Relaxed surfaces of CAc4TeIrI (P3m1)

Miller indices refer to the conventional cell with roughly a = 4.3 Å, c = 16.4 Å. A slab's termination, or an adsorbate's site, needn't be the most stable one. Unless it was free, the lattice is the bulk crystal's, which may come from another functional.

A (0001) slab (4 Ac, 1 C, 1 I, 1 Ir and 1 Te atoms), relaxed in r2SCAN with the first 3 atoms held:
8
Lattice="4.3123 0 0 -2.1562 3.7346 0 0 0 29.2864" pbc="T T F"
C 0 0 11.789
Ac 0 2.49 13.448
Te 2.156 1.245 15.701
I 0 2.49 8.053
Ac 2.156 1.245 10.366
Ac 0 0 18.076
Ir 0 2.49 19.83
Ac 2.156 1.245 21.335

A (0001) slab (8 Ac, 2 C, 2 I, 2 Ir and 2 Te atoms), relaxed in r2SCAN with the first 8 atoms held:
16
Lattice="4.3123 0 0 0 7.4692 0 0 0 32.2411" pbc="T T F"
Ac 0 2.49 13.448
Ac 2.156 6.224 13.448
Te 2.156 1.245 15.701
Te 0 4.979 15.701
Ac 0 0 18.118
Ac 2.156 3.735 18.118
Ir 0 2.49 19.824
Ir 2.156 6.224 19.824
I 2.156 6.241 8.02
Ac 2.156 1.21 10.502
Ac 0 5.007 10.467
C 0 0.027 11.753
C 2.156 3.719 11.773
Ac 0 4.935 21.378
Ac 2.156 1.287 21.46
I 0 2.543 23.981
